Relaxed structures from a DFT study of these cases:
- an O vacancy with 2 N in place of 2 O beside it near the interface of amorphous Al2O3 on amorphous InGaZnO4
- an O vacancy near the interface of amorphous Al2O3 on amorphous InGaZnO4

They can include metastable forms and reference structures, such as a clean host or a free molecule. Learned potentials proposed many of the starting structures, and made any amorphous part.

A periodic cell (Al52Ga20In20N2O155Zn20, charge +3, net moment 1 μB), relaxed in r2SCAN:
269
Lattice="11 0 0 0 11 0 0 0 25.6374" pbc="T T T"
O 7.586 9.525 0.193
O 0.284 9.94 0.234
Ga 8.318 3.772 0.305
In 2.591 3.945 0.523
Zn 7.006 0.301 0.712
Zn 3.598 0.519 0.681
O 5.702 7.221 0.661
In 9.406 9.108 1.029
Ga 5.7 5.325 1.068
O 8.994 5.332 1.104
In 3.585 7.526 1.093
O 5.855 3.256 1.167
In 10.963 6.16 1.181
O 1.401 7.739 1.152
O 3.848 5.393 1.349
O 9.086 2.656 1.599
Zn 10.977 2.909 1.626
O 0.429 0.988 1.748
O 3.13 2.171 1.681
O 3.296 9.876 1.707
Zn 1.423 9.65 1.855
O 0.942 4.462 2.171
O 5.791 0.295 2.356
O 8.727 10.662 2.398
Ga 5.695 2.13 2.539
O 9.562 7.576 2.521
O 6.367 5.584 2.865
Zn 8.407 5.834 2.932
Ga 10.303 0.347 3.031
O 4.252 7.704 3.113
Ga 2.804 1.997 3.46
Zn 8.778 2.906 3.472
O 0.291 9.74 3.474
In 4.17 9.88 3.606
O 0.911 6.691 3.693
O 7.077 2.136 3.799
O 4.542 2.709 3.902
Zn 4.911 4.726 3.908
Ga 1.236 4.854 3.974
Ga 10.618 7.991 3.977
In 7.301 10.923 4.06
O 9.331 4.556 4.239
Zn 2.746 7.108 4.154
In 5.978 7.336 4.311
O 2.865 0.429 4.44
O 1.587 2.99 4.359
O 10.018 1.471 4.461
O 5.947 9.412 4.525
O 3.129 5.2 4.556
O 7.874 6.885 4.999
Zn 1.43 10.142 5.032
O 2.8 8.797 5.084
Ga 5.774 2.461 5.426
O 8.629 9.995 5.435
O 6.147 4.285 5.495
Zn 0.068 2.885 5.636
O 10.57 8.104 5.789
O 6.671 0.955 5.939
O 0.768 4.841 5.897
In 8.255 4.978 5.94
O 5.019 6.827 6.156
In 2.733 3.992 6.298
In 9.64 0.497 6.394
O 4.197 2.365 6.563
In 8.582 8.188 6.579
Zn 2.818 0.883 6.708
Zn 0.216 6.469 6.725
O 0.615 10.674 6.695
In 3.622 8.131 6.9
O 1.516 2.429 7.115
O 9.726 2.554 7.063
O 4.162 10.314 7.101
Zn 5.663 5.34 7.261
O 9.331 6.263 7.388
In 6.339 10.724 7.528
O 1.612 7.585 7.58
O 7.383 4.38 7.79
O 7.006 8.754 7.845
Ga 0.657 9.163 7.795
O 3.939 4.5 7.977
O 8.398 0.353 8.123
Ga 4.365 2.542 8.502
In 8.043 2.493 8.484
O 6.044 1.744 8.638
In 0.257 2.955 8.729
O 10.033 8.976 8.731
Ga 3.75 10.22 8.925
O 3.246 1.079 8.986
Zn 8.505 5.468 9.02
O 4.006 8.284 8.984
O 1.838 9.802 9.123
O 5.797 6.008 9.347
O 9.44 3.766 9.603
In 6.09 8.035 9.577
Ga 4.213 5.164 9.717
O 5.518 10.235 9.789
O 10.868 1.221 9.885
In 9.345 10.825 9.922
O 1.617 3.959 9.986
Zn 1.618 0.429 10.113
Zn 2.231 7.979 10.076
O 4.39 3.363 10.273
O 8.287 6.898 10.346
Ga 9.905 7.848 10.265
Zn 6.147 1.1 10.491
O 8.055 1.426 10.599
O 0.502 7.03 10.589
O 3.212 6.284 10.791
Ga 2.776 3.028 11.157
O 9.627 9.353 11.392
In 9.361 2.776 11.537
O 2.741 9.39 11.544
Zn 4.528 10.01 11.629
O 2.168 1.397 11.674
In 1.145 5.337 11.662
O 5.537 8.262 11.941
O 5.135 0.782 12.058
Zn 7.53 6.066 12.057
Ga 4.312 6.772 12.216
O 0.061 3.581 12.325
O 8.164 4.274 12.469
O 2.807 4.196 12.583
O 5.606 5.593 12.742
O 10.007 1.107 12.913
Ga 0.902 1.307 12.971
O 8.145 7.759 13.235
Ga 9.647 8.943 13.201
Ga 2.116 9.093 13.242
O 3.121 7.389 13.414
O 0.383 8.3 13.547
Zn 4.412 4.164 13.577
Ga 6.472 8.42 13.592
Ga 5.711 0.989 13.725
O 0.351 5.636 13.7
O 1.452 10.782 13.881
Al 0.076 3.949 14.12
Al 7.902 4.013 14.155
N 6.46 10.292 14.208
O 0.906 2.402 14.434
O 6.827 2.567 14.397
N 5.277 2.61 14.584
Al 0.488 6.998 14.751
O 9.361 9.921 14.762
O 9.433 3.48 14.885
In 9.79 1.04 15.001
O 7.477 5.534 14.974
O 3.154 9.281 14.984
Al 3.602 7.54 15.181
O 5.66 7.628 15.15
O 4.09 5.729 15.314
Al 2.045 10.52 15.571
Al 5.812 5.782 15.695
O 1.94 6.868 15.722
O 3.046 3.505 15.82
O 10.087 7.332 15.809
Al 7.265 10.13 15.874
O 0.647 4.313 16.029
Al 1.473 2.579 16.143
Al 2.439 5.156 16.075
Al 8.485 6.591 16.155
O 2.378 1.077 16.26
Al 9.904 9.061 16.344
O 0.559 9.8 16.334
O 8.248 0.418 16.413
Al 4.622 2.968 16.373
O 7.978 8.508 16.359
O 10.694 1.923 16.687
O 5.795 4.248 16.719
Al 9.866 3.602 16.764
O 5.722 9.815 16.769
Al 6.246 8.106 17.05
O 8.974 5.172 17.141
O 6.819 6.422 17.232
O 4.184 7.778 17.334
O 8.115 2.887 17.355
Al 7.315 4.418 17.624
O 2.843 10.251 17.631
O 4.474 1.973 17.795
O 2.583 5.329 17.835
Al 4.333 9.496 17.847
Al 7.997 1.262 17.936
Al 1.131 9.7 18.032
Al 2.767 1.149 18.105
O 1.683 2.68 18.076
Al 2.86 6.987 18.344
O 10.189 9.179 18.359
O 10.419 3.594 18.543
O 1.464 8.056 18.508
O 6.579 0.536 18.667
Al 10.992 1.859 18.689
Al 1.255 4.395 18.683
O 0.968 0.269 18.829
O 0.193 5.829 18.829
O 6.706 8.456 18.767
O 9.415 0.924 18.904
Al 9.545 5.128 19.212
Al 10.803 7.504 19.223
O 7.518 4.889 19.32
Al 7.298 6.83 19.276
O 9.037 6.935 19.267
Al 5.237 1.582 19.432
O 4.608 9.455 19.639
Al 9.55 10.338 19.646
O 3.486 0.995 19.8
Al 6.436 9.997 19.843
O 3.523 6.81 19.959
O 6.081 2.879 20.416
O 1.932 4.333 20.371
O 5.995 6.445 20.418
O 0.554 1.97 20.459
O 8.074 10.134 20.497
Al 1.028 0.247 20.74
Al 6.18 4.678 20.84
Al 4.89 7.838 20.776
O 2.174 9.861 20.847
O 5.652 0.438 20.883
O 9.825 4.807 20.932
O 0.205 7.554 20.945
Al 3.846 10.611 20.937
Al 3.007 5.559 21.1
O 10.536 10.347 21.055
Al 1.352 3.076 21.504
O 6.236 8.861 21.475
O 4.418 4.612 21.647
Al 6.656 1.732 21.832
Al 0.108 5.869 21.825
Al 1.735 8.255 21.784
O 3.65 8.274 22.031
O 8.326 2.397 22.245
O 1.865 6.35 22.183
Al 7.648 9.668 22.162
O 7.246 4.903 22.315
Al 8.944 4.261 22.4
O 1.032 0.509 22.546
O 2.727 2.5 22.51
O 0.453 4.037 22.643
O 3.928 0.012 22.748
Al 4.172 3.417 22.941
Al 10.654 10.274 22.88
O 7.043 0.158 23.012
O 9.113 9.119 22.999
O 5.654 2.468 23.123
O 9.818 6.009 23.073
Al 2.507 0.892 23.323
O 0.816 8.898 23.276
O 5.055 6.466 23.608
Al 6.614 5.795 23.725
Al 4.17 7.935 23.661
Al 9.299 7.505 23.783
Al 5.4 10.868 23.752
Al 8.746 1.766 23.871
O 10.037 0.571 24.184
O 9.358 3.59 24.215
O 7.603 7.209 24.206
O 5.38 9.161 24.248
Al 0.144 3.969 24.348
O 4.077 3.499 24.704
O 2.857 8.091 24.797
O 2.187 0.541 24.978
Al 5.742 2.678 25.024
Al 1.067 8.42 25.021
O 6.717 4.645 25.107
O 5.235 0.846 25.237
O 7.534 1.999 25.172
O 1.03 5.185 25.232
O 10.297 7.686 25.237
Al 6.566 8.258 25.211
O 0.64 2.602 25.349
Al 0.478 0.767 25.503

A periodic cell (Al52Ga20In20N2O155Zn20, charge +2, net moment 2 μB), relaxed in r2SCAN:
269
Lattice="11 0 0 0 11 0 0 0 25.6374" pbc="T T T"
O 7.547 9.5 0.196
O 0.259 9.925 0.199
Ga 8.29 3.759 0.295
In 2.554 3.963 0.493
Zn 6.978 0.288 0.683
Zn 3.566 0.542 0.675
O 5.676 7.207 0.655
In 9.383 9.094 1.014
O 5.836 3.257 1.149
Ga 5.678 5.318 1.061
O 8.945 5.334 1.075
In 3.555 7.511 1.082
O 1.371 7.728 1.139
In 10.923 6.148 1.155
O 3.824 5.391 1.329
O 9.09 2.667 1.588
Zn 10.99 2.915 1.624
O 0.41 0.982 1.711
O 3.122 2.198 1.657
O 3.285 9.875 1.671
Zn 1.41 9.651 1.81
O 0.93 4.502 2.15
O 5.792 0.299 2.353
O 8.726 10.65 2.371
Ga 5.71 2.138 2.527
O 9.591 7.556 2.51
O 6.367 5.59 2.853
Zn 8.403 5.826 2.919
Ga 10.304 0.338 3.005
O 4.261 7.712 3.098
Ga 2.833 2.05 3.439
O 0.31 9.739 3.446
Zn 8.826 2.916 3.475
In 4.194 9.89 3.541
O 0.979 6.7 3.737
O 7.102 2.156 3.768
O 4.576 2.723 3.891
Zn 4.959 4.728 3.948
Ga 1.28 4.856 3.978
Ga 10.653 7.979 3.96
In 7.32 10.919 4.043
O 1.518 2.983 4.238
O 9.354 4.585 4.222
Zn 2.81 7.108 4.22
In 5.998 7.355 4.301
O 2.893 0.456 4.399
O 10.014 1.463 4.425
O 5.939 9.435 4.522
O 3.17 5.179 4.568
O 7.896 6.923 4.986
Zn 1.437 10.134 5.011
O 2.863 8.851 5.082
Ga 5.897 2.492 5.409
O 8.671 9.953 5.362
O 6.224 4.326 5.501
Zn 0.194 2.843 5.651
O 10.63 8.114 5.767
O 6.813 0.976 5.924
O 0.866 4.841 5.938
In 8.29 5.029 5.931
O 5.03 6.859 6.141
In 9.646 0.463 6.338
Zn 3.011 0.947 6.433
In 2.844 4.096 6.425
O 4.346 2.397 6.527
In 8.636 8.205 6.579
O 0.613 10.682 6.645
Zn 0.309 6.511 6.708
In 3.752 8.285 6.886
O 1.7 2.354 7.008
O 9.902 2.458 7.072
O 4.204 10.491 7.154
O 9.412 6.3 7.344
Zn 5.699 5.416 7.353
O 1.71 7.671 7.6
In 6.425 10.815 7.575
O 7.513 4.38 7.798
O 7.047 8.821 7.828
Ga 0.747 9.268 7.821
O 4.088 4.499 8.034
O 8.507 0.336 8.129
In 8.206 2.502 8.473
Ga 4.57 2.69 8.452
O 6.202 1.779 8.572
In 0.452 2.651 8.702
O 10.147 8.999 8.747
O 4.089 8.428 8.947
Zn 8.691 5.463 8.992
Ga 3.795 10.458 8.984
O 1.963 9.914 9.102
O 3.472 1.343 9.331
O 6.024 6.147 9.254
O 9.674 3.724 9.529
In 6.096 8.182 9.584
Zn 2.38 7.814 9.728
O 1.815 3.704 9.849
O 5.569 10.35 9.814
O 0.053 1.042 9.986
In 9.396 10.83 9.962
O 4.83 3.34 10.309
O 8.582 6.851 10.343
Ga 10.127 7.845 10.256
Ga 4.946 5.17 10.39
Zn 6.217 1.327 10.512
O 0.737 7.016 10.475
Zn 1.609 0.022 10.633
O 8.182 1.508 10.574
O 3.405 6.311 10.748
Ga 3.082 2.722 10.871
In 1.53 5.227 11.297
O 9.827 9.344 11.413
In 9.457 2.956 11.505
O 2.739 9.587 11.635
Zn 4.566 10.239 11.743
O 2.241 1.389 11.849
Zn 7.682 6.15 11.978
O 5.511 8.482 12.028
O 5.337 0.932 12.128
O 5.702 5.773 12.053
O 3.024 4.03 12.28
O 10.944 4.271 12.257
Ga 4.322 6.972 12.259
O 8.095 4.298 12.39
O 10.132 1.446 12.906
Ga 0.961 1.331 13.129
O 8.159 7.748 13.209
Ga 9.699 8.869 13.206
Ga 2.114 9.118 13.306
O 3.125 7.457 13.483
O 0.411 8.173 13.586
Ga 6.532 8.516 13.627
Ga 6.068 1.169 13.778
Zn 3.343 3.18 13.897
Al 0.156 4.154 13.981
O 1.294 10.758 13.974
Al 7.993 3.973 14.087
O 7.578 2.212 14.199
N 6.611 10.349 14.241
O 1.186 2.736 14.313
O 1.109 5.529 14.428
O 9.345 9.964 14.642
N 4.775 2.108 14.762
O 9.604 3.902 14.827
In 9.357 1.122 14.859
O 7.341 5.458 14.909
Al 0.567 7.103 15
O 3.115 9.37 15.011
O 5.615 7.645 15.108
Al 3.611 7.629 15.274
O 3.982 5.82 15.372
Al 5.692 5.7 15.668
Al 1.935 10.517 15.66
O 9.995 7.372 15.816
O 2.923 3.578 15.899
Al 2.292 5.27 16.004
Al 7.109 10.104 15.989
Al 8.387 6.561 16.108
O 1.973 7.159 16.069
Al 1.323 2.601 16.201
O 2.267 1.112 16.272
O 7.858 8.461 16.313
Al 9.719 9.178 16.332
O 10.551 1.945 16.38
Al 4.455 2.881 16.446
O 0.44 9.77 16.377
O 8.367 0.093 16.617
O 5.708 4.123 16.618
O 0.6 4.289 16.569
Al 9.845 3.632 16.727
O 5.596 9.814 16.807
Al 6.093 8.056 17.039
O 8.841 5.138 17.118
O 8.018 2.775 17.197
O 6.678 6.365 17.196
O 4.155 7.819 17.331
Al 7.229 4.311 17.549
O 2.701 10.242 17.64
O 2.561 5.332 17.814
O 4.308 1.959 17.904
Al 4.218 9.521 17.868
Al 7.965 1.207 17.951
Al 0.968 9.663 18.078
Al 2.621 1.111 18.176
O 1.508 2.57 18.154
Al 2.732 7.01 18.227
O 10.071 9.159 18.415
Al 1.14 4.409 18.469
O 10.195 3.498 18.572
O 1.342 8.05 18.601
O 6.499 0.536 18.66
O 6.62 8.414 18.745
O 0.058 5.791 18.82
O 0.841 0.231 18.901
Al 10.895 1.875 18.881
O 9.342 0.939 18.985
Al 9.428 5.064 19.215
Al 7.182 6.762 19.207
Al 10.669 7.462 19.238
O 7.392 4.794 19.26
O 8.91 6.866 19.275
Al 5.132 1.535 19.475
O 4.53 9.444 19.636
Al 9.485 10.327 19.684
Al 6.364 9.956 19.831
O 3.364 0.928 19.872
O 3.45 6.83 19.871
O 1.841 4.308 20.256
O 5.994 2.829 20.435
O 5.913 6.395 20.384
O 7.994 10.113 20.498
O 0.47 1.927 20.585
Al 4.813 7.797 20.724
Al 0.966 0.199 20.804
Al 6.094 4.635 20.804
O 5.58 0.39 20.89
O 9.727 4.759 20.938
O 2.085 9.798 20.866
Al 2.924 5.535 20.955
O 0.06 7.518 20.966
Al 3.763 10.53 20.975
O 10.449 10.336 21.108
Al 1.339 3.11 21.463
O 6.168 8.812 21.453
O 4.324 4.594 21.588
Al 6.588 1.691 21.833
Al 0.032 5.826 21.799
Al 1.648 8.195 21.751
O 3.602 8.257 22.004
O 1.812 6.325 22.083
O 8.254 2.366 22.243
Al 7.572 9.626 22.154
O 7.159 4.873 22.29
Al 8.848 4.228 22.392
O 2.677 2.483 22.494
O 0.996 0.42 22.607
O 0.454 4.061 22.617
O 3.87 10.98 22.77
Al 4.115 3.422 22.914
Al 10.59 10.224 22.913
O 6.976 0.123 23.009
O 9.036 9.092 23.014
O 5.594 2.458 23.114
O 9.76 5.964 23.082
Al 2.465 0.89 23.331
O 0.739 8.82 23.268
O 4.991 6.431 23.607
Al 4.124 7.91 23.631
Al 6.555 5.775 23.703
Al 9.253 7.472 23.772
Al 5.346 10.841 23.758
Al 8.706 1.752 23.863
O 9.979 0.55 24.196
O 9.32 3.565 24.184
O 7.55 7.182 24.187
O 5.338 9.132 24.238
Al 0.103 3.978 24.311
O 4.034 3.501 24.683
O 2.821 8.071 24.78
O 2.159 0.562 24.991
Al 5.703 2.682 25.003
Al 1.031 8.386 25.005
O 6.682 4.623 25.081
O 5.206 0.838 25.232
O 7.499 1.987 25.167
O 0.99 5.194 25.198
O 10.246 7.666 25.233
Al 6.531 8.238 25.198
O 0.598 2.611 25.32
Al 0.44 0.769 25.48

A periodic cell (Al52Ga20In20N2O155Zn20), relaxed in r2SCAN:
269
Lattice="11 0 0 0 11 0 0 0 25.6374" pbc="T T T"
O 7.54 9.492 0.191
O 0.26 9.918 0.188
Ga 8.289 3.743 0.283
In 2.543 3.951 0.481
Zn 6.95 0.275 0.666
Zn 3.564 0.538 0.674
O 5.685 7.206 0.672
In 9.38 9.091 1.002
O 5.815 3.244 1.145
Ga 5.67 5.309 1.057
O 8.938 5.319 1.07
In 10.915 6.139 1.141
In 3.555 7.507 1.079
O 1.366 7.721 1.125
O 3.815 5.386 1.302
O 9.08 2.657 1.588
Zn 10.983 2.9 1.623
O 0.395 0.968 1.702
O 3.097 2.189 1.653
O 3.291 9.868 1.671
Zn 1.414 9.645 1.798
O 0.919 4.493 2.135
O 5.798 0.295 2.339
O 8.74 10.622 2.385
Ga 5.731 2.129 2.531
O 9.587 7.538 2.487
O 6.359 5.567 2.849
Zn 8.392 5.808 2.919
Ga 10.314 0.316 3.018
O 4.251 7.69 3.095
Ga 2.831 2.031 3.441
O 0.326 9.72 3.44
Zn 8.834 2.897 3.482
In 4.186 9.873 3.554
O 0.994 6.691 3.712
O 7.112 2.136 3.777
O 4.578 2.7 3.884
Ga 10.655 7.955 3.931
Zn 4.969 4.704 3.965
Ga 1.283 4.845 3.962
In 7.331 10.907 4.056
O 1.501 2.968 4.213
O 9.344 4.574 4.22
Zn 2.819 7.092 4.249
In 5.981 7.334 4.316
O 2.881 0.438 4.396
O 10.016 1.442 4.434
O 5.958 9.409 4.474
O 3.17 5.155 4.553
O 7.88 6.904 4.991
Zn 1.44 10.083 5.03
O 2.892 8.835 5.088
Ga 5.873 2.465 5.427
O 8.674 9.964 5.392
O 6.227 4.294 5.503
Zn 0.182 2.841 5.643
O 10.596 8.089 5.722
O 6.745 0.925 5.915
O 0.859 4.837 5.91
In 8.29 5.013 5.943
O 5.002 6.849 6.149
In 9.673 0.452 6.38
In 2.83 4.086 6.422
Zn 2.984 0.926 6.468
O 4.315 2.386 6.521
In 8.636 8.195 6.592
Zn 0.311 6.516 6.692
O 0.632 10.655 6.658
O 1.67 2.355 6.995
In 3.717 8.255 6.95
O 9.873 2.474 7.058
O 4.18 10.468 7.157
O 9.423 6.283 7.339
Zn 5.698 5.435 7.387
O 1.694 7.679 7.523
In 6.432 10.8 7.614
O 7.509 4.396 7.81
O 7.044 8.787 7.836
Ga 0.768 9.253 7.868
O 4.08 4.503 8.003
O 8.503 0.334 8.144
In 8.204 2.512 8.501
Ga 4.572 2.706 8.452
O 6.205 1.805 8.562
In 0.44 2.684 8.709
O 10.146 8.987 8.739
Zn 8.693 5.473 9.008
O 4.094 8.445 9.002
Ga 3.827 10.473 9
O 1.985 9.907 9.129
O 3.47 1.351 9.299
O 6.011 6.155 9.269
O 9.672 3.733 9.548
In 6.107 8.19 9.643
O 1.821 3.717 9.841
O 5.628 10.379 9.759
O 0.052 1 9.858
In 9.376 10.843 10.006
Zn 2.459 8.004 10.065
O 4.819 3.367 10.291
O 8.594 6.864 10.344
Ga 10.145 7.85 10.265
Ga 4.96 5.186 10.44
Zn 6.219 1.327 10.534
O 0.772 7.057 10.499
Zn 1.586 0.046 10.61
O 8.18 1.539 10.563
O 3.431 6.333 10.821
Ga 3.089 2.721 10.878
In 1.548 5.242 11.308
O 9.862 9.348 11.415
In 9.442 2.98 11.558
O 2.753 9.525 11.629
O 2.217 1.377 11.799
Zn 4.583 10.253 11.844
Zn 7.72 6.188 12.037
O 5.542 8.48 11.966
O 5.255 0.984 12.092
O 5.74 5.761 12.08
O 3.006 4.013 12.275
O 10.938 4.326 12.259
Ga 4.389 6.967 12.332
O 8.096 4.335 12.403
O 10.182 1.406 12.808
Ga 0.999 1.356 13.145
O 8.172 7.763 13.206
Ga 9.72 8.863 13.221
Ga 2.121 9.098 13.337
O 3.166 7.464 13.513
O 0.44 8.139 13.596
Ga 6.571 8.66 13.616
Ga 6.028 1.167 13.813
Zn 3.595 3.176 13.824
O 1.333 10.759 13.949
Al 0.156 4.192 13.991
O 7.683 2.202 14.116
Al 7.972 3.962 14.103
N 6.68 10.419 14.132
O 1.122 2.749 14.315
O 1.136 5.545 14.453
O 9.516 9.954 14.648
N 4.88 2.211 14.742
In 9.328 1.067 14.775
O 9.598 3.999 14.829
O 7.322 5.44 14.954
O 3.088 9.352 15.048
Al 0.579 7.106 15.051
O 5.621 7.652 15.122
Al 3.648 7.634 15.312
O 3.985 5.819 15.388
Al 5.687 5.691 15.722
Al 1.908 10.516 15.653
O 9.998 7.364 15.848
O 2.907 3.553 15.918
Al 7.042 10.162 15.857
Al 2.321 5.237 16.003
Al 8.384 6.557 16.114
O 1.989 7.149 16.124
Al 1.312 2.604 16.169
O 2.183 1.087 16.305
O 10.508 1.946 16.335
O 7.856 8.488 16.262
Al 9.691 9.208 16.323
Al 4.497 2.867 16.36
O 0.451 9.742 16.402
O 8.358 0.038 16.597
O 0.583 4.285 16.582
Al 9.828 3.622 16.702
O 5.659 4.189 16.769
O 5.605 9.843 16.822
Al 6.141 8.108 17.005
O 7.995 2.763 17.183
O 8.831 5.13 17.155
O 6.712 6.416 17.234
O 4.162 7.831 17.331
Al 7.22 4.286 17.578
O 2.704 10.252 17.691
O 2.553 5.324 17.827
Al 7.969 1.179 17.899
O 4.309 1.95 17.864
Al 4.227 9.53 17.853
Al 2.635 1.135 18.138
Al 0.974 9.665 18.09
O 1.485 2.562 18.171
Al 2.709 7.018 18.177
Al 1.127 4.401 18.446
O 10.059 9.15 18.434
O 10.176 3.489 18.569
O 1.333 8.053 18.627
O 6.509 0.554 18.671
O 6.633 8.448 18.747
O 0.054 5.789 18.84
O 0.797 0.212 18.933
Al 10.885 1.872 18.876
O 9.326 0.941 18.972
Al 9.417 5.062 19.193
Al 7.172 6.777 19.162
Al 10.653 7.467 19.234
O 7.389 4.788 19.284
O 8.901 6.864 19.286
Al 5.128 1.556 19.433
O 4.535 9.46 19.637
Al 9.489 10.335 19.675
O 3.44 6.847 19.845
Al 6.373 9.979 19.804
O 3.359 0.961 19.864
O 1.838 4.304 20.253
O 5.971 2.845 20.43
O 5.912 6.416 20.366
O 7.994 10.129 20.5
O 0.446 1.925 20.599
Al 4.805 7.816 20.691
Al 0.951 0.199 20.803
Al 6.1 4.655 20.773
O 5.574 0.409 20.886
O 9.72 4.756 20.93
Al 2.92 5.545 20.919
O 2.092 9.812 20.884
Al 3.766 10.566 20.946
O 0.044 7.525 20.971
O 10.435 10.337 21.121
Al 1.337 3.109 21.448
O 6.156 8.825 21.466
O 4.321 4.617 21.586
Al 1.648 8.19 21.732
Al 6.57 1.708 21.804
Al 0.025 5.823 21.772
O 3.596 8.224 21.999
O 1.802 6.318 22.063
Al 7.57 9.631 22.141
O 8.24 2.367 22.23
O 7.152 4.875 22.285
Al 8.84 4.222 22.374
O 2.674 2.48 22.489
O 0.984 0.418 22.619
O 0.448 4.051 22.611
O 3.867 10.977 22.762
Al 4.11 3.429 22.894
Al 10.584 10.214 22.91
O 6.986 0.132 23.014
O 9.025 9.086 23.017
O 5.589 2.462 23.108
O 9.762 5.954 23.078
Al 2.463 0.886 23.322
O 0.736 8.812 23.264
Al 4.123 7.904 23.621
Al 6.554 5.765 23.701
O 4.993 6.428 23.655
Al 5.346 10.835 23.738
Al 8.675 1.727 23.843
Al 9.252 7.463 23.758
O 9.96 0.541 24.197
O 9.306 3.551 24.177
O 7.553 7.167 24.192
O 5.334 9.129 24.239
Al 0.089 3.97 24.297
O 4.024 3.496 24.67
O 2.823 8.072 24.778
O 2.158 0.565 24.988
Al 5.691 2.678 24.993
Al 1.031 8.378 24.994
O 6.676 4.611 25.08
O 5.195 0.831 25.217
O 7.487 1.98 25.164
O 0.979 5.184 25.187
O 10.241 7.66 25.225
Al 6.525 8.225 25.191
O 0.586 2.606 25.315
Al 0.432 0.763 25.468
